Relaxed structures: SrNiS2O

In SrNiS2O, every Ni atom was replaced by Pd or Pt. Each began in the structure of SrNiS2O, and the atoms and the lattice relaxed within its symmetry.

SrNiS2O (Cmcm), unstable to distortion according to a learned potential, relaxed in r2SCAN+rVV10:
{"group": "Cmcm", "cell": {"a": 5.138, "b": 11.614, "c": 5.647}, "sites": [["Ni", "4a", 0, 0, 0], ["O", "4c", 0, 0.1038, 0.25], ["S", "8g", 0.2366, 0.3836, 0.25], ["Sr", "4c", 0, 0.3564, 0.75]]}

SrNiS2O (Cmcm), unstable to distortion according to a learned potential, relaxed in HISS+SOC (doubtful: it relaxed to a cell whose proportions differ from the given one's by over 8%):
{"group": "Cmcm", "cell": {"a": 4.91, "b": 12.429, "c": 5.819}, "sites": [["Ni", "4a", 0, 0, 0], ["O", "4c", 0, 0.0907, 0.25], ["S", "8g", 0.211, 0.3741, 0.25], ["Sr", "4c", 0, 0.3515, 0.75]]}

SrPdS2O (Cmcm), unstable to distortion according to a learned potential, relaxed in PBEsol:
{"group": "Cmcm", "cell": {"a": 5.077, "b": 11.827, "c": 6.018}, "sites": [["O", "4c", 0, 0.1137, 0.25], ["Pd", "4a", 0, 0, 0], ["S", "8g", 0.2251, 0.3785, 0.25], ["Sr", "4c", 0, 0.3559, 0.75]]}

SrPdS2O (Cmcm), unstable to distortion according to a learned potential, relaxed in r2SCAN+rVV10:
{"group": "Cmcm", "cell": {"a": 5.152, "b": 11.893, "c": 5.997}, "sites": [["O", "4c", 0, 0.1126, 0.25], ["Pd", "4a", 0, 0, 0], ["S", "8g", 0.2218, 0.3768, 0.25], ["Sr", "4c", 0, 0.3556, 0.75]]}

SrPdS2O (Cmcm), unstable to distortion according to a learned potential, relaxed in HISS+SOC (doubtful: it relaxed to a cell whose proportions differ from the given one's by over 8%):
{"group": "Cmcm", "cell": {"a": 4.985, "b": 12.693, "c": 6.05}, "sites": [["O", "4c", 0, 0.0997, 0.25], ["Pd", "4a", 0, 0, 0], ["S", "8g", 0.2072, 0.3685, 0.25], ["Sr", "4c", 0, 0.3491, 0.75]]}

SrPtS2O (Cmcm), unstable to distortion according to a learned potential, relaxed in PBEsol:
{"group": "Cmcm", "cell": {"a": 6.178, "b": 10.505, "c": 5.896}, "sites": [["O", "4c", 0, 0.1348, 0.75], ["Pt", "4a", 0, 0, 0], ["S", "8g", 0.2493, 0.0997, 0.25], ["Sr", "4c", 0, 0.3481, 0.25]]}

SrPtS2O (Cmcm), unstable to distortion according to a learned potential, relaxed in r2SCAN+rVV10:
{"group": "Cmcm", "cell": {"a": 6.284, "b": 10.549, "c": 5.845}, "sites": [["O", "4c", 0, 0.1356, 0.75], ["Pt", "4a", 0, 0, 0], ["S", "8g", 0.2486, 0.0997, 0.25], ["Sr", "4c", 0, 0.3468, 0.25]]}

SrPtS2O (Cmcm), unstable to distortion according to a learned potential, relaxed in HISS+SOC:
{"group": "Cmcm", "cell": {"a": 6.332, "b": 10.611, "c": 5.847}, "sites": [["O", "4c", 0, 0.1305, 0.75], ["Pt", "4a", 0, 0, 0], ["S", "8g", 0.2438, 0.0971, 0.25], ["Sr", "4c", 0, 0.3453, 0.25]]}

SrPdS2O (Cmcm), held on the lattice of SrNiS2O, relaxed in r2SCAN:
{"group": "Cmcm", "cell": {"a": 5.143, "b": 11.746, "c": 5.673}, "sites": [["O", "4c", 0, 0.1191, 0.25], ["Pd", "4a", 0, 0, 0], ["S", "8g", 0.2203, 0.3742, 0.25], ["Sr", "4c", 0, 0.3537, 0.75]]}

SrPdS2O (Cmcm), held on the lattice of SrNiS2O, relaxed in PBEsol:
{"group": "Cmcm", "cell": {"a": 5.033, "b": 11.611, "c": 5.662}, "sites": [["O", "4c", 0, 0.1213, 0.25], ["Pd", "4a", 0, 0, 0], ["S", "8g", 0.2244, 0.3727, 0.25], ["Sr", "4c", 0, 0.3558, 0.75]]}

SrPdS2O (Cmcm), held on the lattice of SrNiS2O, relaxed in r2SCAN+rVV10:
{"group": "Cmcm", "cell": {"a": 5.139, "b": 11.61, "c": 5.646}, "sites": [["O", "4c", 0, 0.1208, 0.25], ["Pd", "4a", 0, 0, 0], ["S", "8g", 0.2204, 0.3735, 0.25], ["Sr", "4c", 0, 0.355, 0.75]]}

SrPdS2O (Cmcm), held on the lattice of SrNiS2O, relaxed in HISS+SOC (doubtful: it relaxed to a cell whose proportions differ from the given one's by over 8%):
{"group": "Cmcm", "cell": {"a": 4.91, "b": 12.43, "c": 5.82}, "sites": [["O", "4c", 0, 0.1055, 0.25], ["Pd", "4a", 0, 0, 0], ["S", "8g", 0.2087, 0.3667, 0.25], ["Sr", "4c", 0, 0.3486, 0.75]]}
